Relaxed structures from a DFT study of a neutral Ge atom on Si's site in Br-covered Si(001)-2×1

They can include metastable forms and reference structures, such as a clean host or a free molecule. Learned potentials proposed many of the starting structures, and made any amorphous part.

A slab (Br16GeH32Si223), relaxed in r2SCAN+rVV10 with the first 64 atoms held:
272
Lattice="15.3748 0 0 0 15.3748 0 0 0 32.5" pbc="T T F"
H 1.133 1.922 6
H 2.711 1.922 6
H 4.977 1.922 6
H 6.554 1.922 6
H 8.82 1.922 6
H 10.398 1.922 6
H 12.664 1.922 6
H 14.242 1.922 6
H 1.133 5.766 6
H 2.711 5.766 6
H 4.977 5.766 6
H 6.554 5.766 6
H 8.82 5.766 6
H 10.398 5.766 6
H 12.664 5.766 6
H 14.242 5.766 6
H 1.133 9.609 6
H 2.711 9.609 6
H 4.977 9.609 6
H 6.554 9.609 6
H 8.82 9.609 6
H 10.398 9.609 6
H 12.664 9.609 6
H 14.242 9.609 6
H 1.133 13.453 6
H 2.711 13.453 6
H 4.977 13.453 6
H 6.554 13.453 6
H 8.82 13.453 6
H 10.398 13.453 6
H 12.664 13.453 6
H 14.242 13.453 6
Si 0 1.922 6.968
Si 3.844 1.922 6.968
Si 7.687 1.922 6.968
Si 11.531 1.922 6.968
Si 0 5.766 6.968
Si 3.844 5.766 6.968
Si 7.687 5.766 6.968
Si 11.531 5.766 6.968
Si 0 9.609 6.968
Si 3.844 9.609 6.968
Si 7.687 9.609 6.968
Si 11.531 9.609 6.968
Si 0 13.453 6.968
Si 3.844 13.453 6.968
Si 7.687 13.453 6.968
Si 11.531 13.453 6.968
Si 0 0 8.327
Si 3.844 0 8.327
Si 7.687 0 8.327
Si 11.531 0 8.327
Si 0 3.844 8.327
Si 3.844 3.844 8.327
Si 7.687 3.844 8.327
Si 11.531 3.844 8.327
Si 0 7.687 8.327
Si 3.844 7.687 8.327
Si 7.687 7.687 8.327
Si 11.531 7.687 8.327
Si 0 11.531 8.327
Si 3.844 11.531 8.327
Si 7.687 11.531 8.327
Si 11.531 11.531 8.327
Si 1.922 -0.001 9.681
Si 5.766 0 9.687
Si 9.609 0 9.682
Si 13.453 -0.001 9.687
Si 1.922 3.844 9.681
Si 5.766 3.844 9.687
Si 9.609 3.844 9.682
Si 13.453 3.844 9.687
Si 1.922 7.688 9.681
Si 5.766 7.688 9.687
Si 9.609 7.688 9.682
Si 13.453 7.687 9.687
Si 1.921 11.532 9.681
Si 5.766 11.531 9.687
Si 9.609 11.531 9.682
Si 13.453 11.532 9.687
Si 1.921 1.921 11.036
Si 5.766 1.922 11.048
Si 9.609 1.922 11.038
Si 13.454 1.921 11.047
Si 1.922 5.766 11.037
Si 5.765 5.766 11.048
Si 9.61 5.766 11.038
Si 13.453 5.765 11.048
Si 1.921 9.61 11.036
Si 5.766 9.609 11.048
Si 9.609 9.61 11.038
Si 13.454 9.61 11.047
Si 1.922 13.453 11.038
Si 5.766 13.453 11.049
Si 9.609 13.453 11.038
Si 13.453 13.453 11.049
Si 0.006 1.921 12.402
Si 3.836 1.92 12.399
Si 7.694 1.922 12.403
Si 11.527 1.92 12.399
Si 0.007 5.765 12.402
Si 3.837 5.766 12.401
Si 7.694 5.765 12.401
Si 11.525 5.766 12.401
Si 0.006 9.609 12.402
Si 3.836 9.612 12.399
Si 7.694 9.609 12.402
Si 11.527 9.612 12.399
Si 0.006 13.452 12.402
Si 3.838 13.453 12.402
Si 7.694 13.453 12.403
Si 11.525 13.453 12.402
Si 0.01 -0.001 13.762
Si 3.834 0.001 13.762
Si 7.697 0 13.762
Si 11.521 0 13.761
Si 0.01 3.843 13.761
Si 3.831 3.841 13.757
Si 7.697 3.844 13.761
Si 11.524 3.841 13.757
Si 0.01 7.687 13.761
Si 3.831 7.691 13.757
Si 7.697 7.687 13.761
Si 11.524 7.691 13.757
Si 0.01 11.531 13.762
Si 3.834 11.532 13.762
Si 7.697 11.531 13.762
Si 11.521 11.532 13.762
Si 1.922 0 15.142
Si 5.766 0.001 15.101
Si 9.609 0 15.142
Si 13.453 0 15.1
Si 1.922 3.843 15.141
Si 5.761 3.84 15.094
Si 9.614 3.84 15.136
Si 13.454 3.843 15.1
Si 1.922 7.688 15.141
Si 5.761 7.691 15.094
Si 9.614 7.691 15.136
Si 13.454 7.688 15.1
Si 1.922 11.531 15.142
Si 5.766 11.531 15.1
Si 9.609 11.531 15.142
Si 13.453 11.531 15.1
Si 5.738 5.766 16.431
Si 1.922 1.922 16.51
Si 5.765 1.922 16.452
Si 9.61 1.922 16.51
Si 13.453 1.922 16.451
Si 1.918 5.766 16.509
Si 9.636 5.766 16.491
Si 13.457 5.766 16.451
Si 1.922 9.609 16.51
Si 5.765 9.609 16.452
Si 9.61 9.609 16.51
Si 13.453 9.609 16.451
Si 1.922 13.453 16.51
Si 5.766 13.453 16.451
Si 9.61 13.453 16.51
Si 13.453 13.453 16.451
Si 3.874 1.921 17.84
Si 7.657 1.915 17.841
Si 11.563 1.921 17.84
Si 15.344 1.922 17.84
Si 3.868 5.765 17.84
Ge 7.656 5.766 17.84
Si 11.569 5.765 17.84
Si 15.344 5.766 17.84
Si 3.874 9.61 17.84
Si 7.657 9.616 17.841
Si 11.563 9.61 17.84
Si 15.344 9.61 17.84
Si 3.875 13.453 17.84
Si 7.657 13.453 17.84
Si 11.562 13.453 17.84
Si 15.344 13.453 17.84
Si 3.889 0 19.2
Si 11.577 -0.001 19.2
Si 15.329 0 19.2
Si 3.89 3.843 19.2
Si 7.643 3.817 19.22
Si 11.577 3.843 19.199
Si 15.33 3.843 19.2
Si 3.89 7.688 19.199
Si 7.643 7.715 19.22
Si 11.577 7.688 19.199
Si 15.33 7.688 19.2
Si 3.889 11.532 19.2
Si 7.642 11.535 19.201
Si 11.577 11.531 19.2
Si 15.329 11.531 19.2
Si 7.642 15.371 19.201
Si 1.922 0 20.465
Si 9.61 -0.001 20.465
Si 1.923 3.843 20.465
Si 9.614 3.839 20.471
Si 1.923 7.688 20.464
Si 9.614 7.692 20.471
Si 1.922 11.532 20.465
Si 9.61 11.532 20.465
Si 13.453 0 20.649
Si 13.453 3.843 20.649
Si 13.453 7.688 20.649
Si 13.453 11.531 20.65
Si 5.765 0 20.651
Si 5.763 3.839 20.656
Si 5.762 7.692 20.656
Si 5.765 11.532 20.651
Si 1.923 1.921 21.792
Si 9.614 1.918 21.797
Si 1.922 5.766 21.791
Si 9.609 5.765 21.792
Si 1.923 9.61 21.792
Si 9.613 9.613 21.797
Si 1.922 13.453 21.793
Si 9.61 13.453 21.794
Si 5.763 1.919 22.048
Si 13.453 1.921 22.043
Si 5.767 5.766 22.044
Si 13.453 5.765 22.042
Si 5.763 9.613 22.048
Si 13.453 9.609 22.043
Si 5.765 13.453 22.045
Si 13.452 13.453 22.043
Si 0.097 1.922 23.282
Si 3.745 1.92 23.286
Si 7.785 1.921 23.284
Si 11.438 1.92 23.287
Si 0.097 5.765 23.281
Si 3.748 5.765 23.282
Si 7.785 5.766 23.283
Si 11.435 5.766 23.282
Si 0.097 9.609 23.282
Si 3.745 9.612 23.286
Si 7.785 9.61 23.284
Si 11.438 9.612 23.287
Si 0.095 13.453 23.282
Si 3.746 13.453 23.284
Si 7.784 13.453 23.283
Si 11.435 13.453 23.285
Si 0.713 -0.001 24.493
Si 3.125 -0.001 24.495
Si 8.404 0 24.494
Si 10.817 -0.001 24.497
Si 0.715 3.844 24.492
Si 3.128 3.844 24.493
Si 8.404 3.844 24.493
Si 10.816 3.844 24.493
Si 0.715 7.687 24.492
Si 3.128 7.687 24.492
Si 8.404 7.688 24.493
Si 10.817 7.688 24.493
Si 0.713 11.532 24.493
Si 3.125 11.533 24.495
Si 8.403 11.532 24.495
Si 10.817 11.532 24.497
Br 3.858 0.001 26.592
Br 15.353 0 26.588
Br 3.861 3.844 26.589
Br 7.669 3.843 26.589
Br 11.548 3.844 26.59
Br 15.356 3.844 26.588
Br 3.862 7.689 26.589
Br 7.671 7.686 26.59
Br 11.549 7.687 26.59
Br 15.357 7.687 26.588
Br 3.857 11.532 26.592
Br 7.667 11.531 26.59
Br 11.547 11.534 26.595
Br 15.352 11.531 26.588
Br 7.668 15.373 26.59
Br 11.547 15.372 26.594

A slab (Br16GeH32Si223), relaxed in r2SCAN+rVV10 with the first 64 atoms held:
272
Lattice="15.3748 0 0 0 15.3748 0 0 0 32.5" pbc="T T F"
H 1.133 1.922 6
H 2.711 1.922 6
H 4.977 1.922 6
H 6.554 1.922 6
H 8.82 1.922 6
H 10.398 1.922 6
H 12.664 1.922 6
H 14.242 1.922 6
H 1.133 5.766 6
H 2.711 5.766 6
H 4.977 5.766 6
H 6.554 5.766 6
H 8.82 5.766 6
H 10.398 5.766 6
H 12.664 5.766 6
H 14.242 5.766 6
H 1.133 9.609 6
H 2.711 9.609 6
H 4.977 9.609 6
H 6.554 9.609 6
H 8.82 9.609 6
H 10.398 9.609 6
H 12.664 9.609 6
H 14.242 9.609 6
H 1.133 13.453 6
H 2.711 13.453 6
H 4.977 13.453 6
H 6.554 13.453 6
H 8.82 13.453 6
H 10.398 13.453 6
H 12.664 13.453 6
H 14.242 13.453 6
Si 0 1.922 6.968
Si 3.844 1.922 6.968
Si 7.687 1.922 6.968
Si 11.531 1.922 6.968
Si 0 5.766 6.968
Si 3.844 5.766 6.968
Si 7.687 5.766 6.968
Si 11.531 5.766 6.968
Si 0 9.609 6.968
Si 3.844 9.609 6.968
Si 7.687 9.609 6.968
Si 11.531 9.609 6.968
Si 0 13.453 6.968
Si 3.844 13.453 6.968
Si 7.687 13.453 6.968
Si 11.531 13.453 6.968
Si 0 0 8.327
Si 3.844 0 8.327
Si 7.687 0 8.327
Si 11.531 0 8.327
Si 0 3.844 8.327
Si 3.844 3.844 8.327
Si 7.687 3.844 8.327
Si 11.531 3.844 8.327
Si 0 7.687 8.327
Si 3.844 7.687 8.327
Si 7.687 7.687 8.327
Si 11.531 7.687 8.327
Si 0 11.531 8.327
Si 3.844 11.531 8.327
Si 7.687 11.531 8.327
Si 11.531 11.531 8.327
Si 1.922 0 9.682
Si 5.765 0 9.688
Si 9.609 0 9.682
Si 13.453 0 9.688
Si 1.922 3.844 9.682
Si 5.764 3.841 9.685
Si 9.611 3.841 9.68
Si 13.453 3.844 9.688
Si 1.922 7.687 9.682
Si 5.766 7.688 9.688
Si 9.609 7.687 9.682
Si 13.453 7.687 9.688
Si 1.922 11.531 9.682
Si 5.764 11.534 9.685
Si 9.611 11.534 9.68
Si 13.453 11.531 9.688
Si 1.922 1.922 11.038
Si 5.765 1.921 11.049
Si 9.609 1.921 11.039
Si 13.453 1.922 11.049
Si 1.922 5.766 11.039
Si 5.762 5.762 11.044
Si 9.613 5.762 11.034
Si 13.453 5.766 11.049
Si 1.922 9.609 11.039
Si 5.762 9.613 11.044
Si 9.613 9.613 11.034
Si 13.453 9.609 11.049
Si 1.922 13.453 11.038
Si 5.765 13.454 11.049
Si 9.609 13.454 11.039
Si 13.453 13.453 11.049
Si 0.006 1.921 12.403
Si 3.837 1.922 12.403
Si 7.694 1.918 12.403
Si 11.525 1.922 12.403
Si 7.694 5.739 12.385
Si 0.006 5.765 12.403
Si 3.837 5.766 12.404
Si 11.525 5.765 12.404
Si 0.006 9.609 12.403
Si 3.837 9.61 12.404
Si 7.694 9.635 12.385
Si 11.525 9.61 12.404
Si 0.006 13.452 12.403
Si 3.837 13.454 12.403
Si 7.694 13.457 12.403
Si 11.525 13.453 12.403
Si 0.01 0 13.762
Si 3.834 0.001 13.763
Si 7.697 0 13.764
Si 11.521 0 13.763
Si 0.01 3.843 13.763
Si 3.833 3.844 13.762
Si 7.697 3.837 13.763
Si 11.522 3.843 13.763
Si 0.01 7.687 13.763
Si 3.827 7.688 13.763
Ge 7.698 7.687 13.765
Si 11.528 7.688 13.764
Si 0.01 11.531 13.763
Si 3.833 11.532 13.763
Si 7.697 11.537 13.763
Si 11.522 11.532 13.763
Si 1.922 0 15.143
Si 5.765 0 15.102
Si 9.61 0 15.143
Si 13.453 0 15.101
Si 1.922 3.844 15.143
Si 5.765 3.844 15.101
Si 9.61 3.844 15.143
Si 13.454 3.843 15.102
Si 1.919 7.687 15.144
Si 5.738 7.688 15.122
Si 13.457 7.687 15.103
Si 1.922 11.531 15.143
Si 5.765 11.531 15.101
Si 9.61 11.531 15.143
Si 13.453 11.531 15.102
Si 9.637 7.687 15.164
Si 1.922 1.922 16.511
Si 5.765 1.922 16.453
Si 9.61 1.922 16.511
Si 13.453 1.922 16.453
Si 1.922 5.765 16.512
Si 5.761 5.762 16.459
Si 9.614 5.762 16.518
Si 13.454 5.765 16.453
Si 1.922 9.61 16.512
Si 5.761 9.613 16.459
Si 9.614 9.613 16.518
Si 13.454 9.61 16.453
Si 1.922 13.453 16.511
Si 5.765 13.453 16.452
Si 9.61 13.453 16.511
Si 13.453 13.453 16.453
Si 3.874 1.922 17.842
Si 7.657 1.922 17.841
Si 11.563 1.922 17.841
Si 15.344 1.922 17.841
Si 3.872 5.762 17.846
Si 7.657 5.766 17.842
Si 11.566 5.762 17.846
Si 15.344 5.765 17.842
Si 3.871 9.612 17.846
Si 7.657 9.609 17.841
Si 11.566 9.612 17.846
Si 15.344 9.61 17.842
Si 3.874 13.453 17.841
Si 7.656 13.453 17.841
Si 11.563 13.453 17.842
Si 15.344 13.453 17.841
Si 3.889 0 19.201
Si 7.642 0 19.2
Si 11.577 0 19.201
Si 15.329 0 19.201
Si 3.887 3.841 19.205
Si 7.642 3.844 19.201
Si 11.579 3.841 19.204
Si 15.33 3.843 19.202
Si 3.889 7.687 19.202
Si 7.642 7.688 19.201
Si 11.578 7.687 19.202
Si 15.33 7.687 19.201
Si 3.887 11.534 19.204
Si 7.642 11.531 19.2
Si 11.579 11.533 19.204
Si 15.329 11.532 19.202
Si 1.922 0 20.466
Si 9.609 0 20.465
Si 1.921 3.842 20.469
Si 9.61 3.843 20.466
Si 1.922 7.687 20.467
Si 9.61 7.687 20.466
Si 1.92 11.533 20.468
Si 9.609 11.531 20.466
Si 5.766 0 20.65
Si 13.453 0 20.651
Si 5.766 3.843 20.651
Si 13.455 3.842 20.653
Si 5.766 7.688 20.651
Si 13.454 7.687 20.651
Si 5.766 11.532 20.651
Si 13.455 11.532 20.653
Si 1.921 1.921 21.795
Si 9.609 1.921 21.793
Si 1.921 5.766 21.794
Si 9.61 5.765 21.793
Si 1.921 9.61 21.794
Si 9.609 9.609 21.792
Si 1.921 13.455 21.795
Si 9.609 13.453 21.793
Si 5.766 1.922 22.044
Si 13.454 1.921 22.046
Si 5.766 5.766 22.044
Si 13.454 5.765 22.045
Si 5.766 9.61 22.044
Si 13.454 9.609 22.045
Si 5.766 13.453 22.044
Si 13.454 13.454 22.046
Si 0.097 1.92 23.287
Si 3.748 1.922 23.284
Si 7.784 1.922 23.283
Si 11.435 1.922 23.283
Si 0.097 5.765 23.285
Si 3.747 5.765 23.283
Si 7.784 5.766 23.283
Si 11.435 5.765 23.283
Si 0.097 9.609 23.285
Si 3.748 9.61 23.283
Si 7.784 9.61 23.283
Si 11.435 9.609 23.283
Si 0.097 13.454 23.286
Si 3.748 13.453 23.284
Si 7.784 13.454 23.284
Si 11.435 13.453 23.283
Si 0.717 0 24.498
Si 3.13 0 24.495
Si 8.403 0 24.494
Si 10.816 0 24.493
Si 0.716 3.843 24.495
Si 3.129 3.844 24.493
Si 8.403 3.844 24.493
Si 10.816 3.844 24.493
Si 0.716 7.687 24.495
Si 3.129 7.688 24.493
Si 8.404 7.688 24.493
Si 10.816 7.687 24.492
Si 0.716 11.531 24.495
Si 3.129 11.531 24.493
Si 8.403 11.531 24.493
Si 10.816 11.531 24.493
Br 3.865 0.002 26.59
Br 7.672 -0.001 26.591
Br 11.552 0 26.589
Br 15.361 -0.001 26.595
Br 3.863 3.843 26.59
Br 7.67 3.843 26.589
Br 11.549 3.844 26.589
Br 15.359 3.844 26.592
Br 3.864 7.689 26.589
Br 7.671 7.686 26.59
Br 11.551 7.687 26.588
Br 15.359 7.687 26.592
Br 3.862 11.531 26.59
Br 7.67 11.53 26.59
Br 11.551 11.531 26.589
Br 15.359 11.531 26.591
